Relaxed crystal structures

Na5BaPbBi (R3m), relaxed in r2SCAN+rVV10:
{"group": "R3m", "cell": {"a": 5.51, "c": 27.045}, "sites": [["Ba", "3a", 0, 0, 0], ["Na", "3a", 0, 0, 0.1377], ["Pb", "3a", 0, 0, 0.2582], ["Na", "3a", 0, 0, 0.3902], ["Na", "3a", 0, 0, 0.5136], ["Na", "3a", 0, 0, 0.6216], ["Bi", "3a", 0, 0, 0.7504], ["Na", "3a", 0, 0, 0.8717]]}

Na2SrPb (P63/mmc), relaxed in r2SCAN+rVV10:
{"group": "P6_3/mmc", "cell": {"a": 5.733, "c": 9.854}, "sites": [["Sr", "2b", 0, 0, 0.25], ["Na", "4f", "1/3", "2/3", 0.5726], ["Pb", "2c", "1/3", "2/3", 0.25]]}

RbNa2Bi (P63/mmc), relaxed in r2SCAN+rVV10:
{"group": "P6_3/mmc", "cell": {"a": 6.085, "c": 9.527}, "sites": [["Rb", "2b", 0, 0, 0.25], ["Na", "4f", "1/3", "2/3", 0.5767], ["Bi", "2c", "1/3", "2/3", 0.25]]}
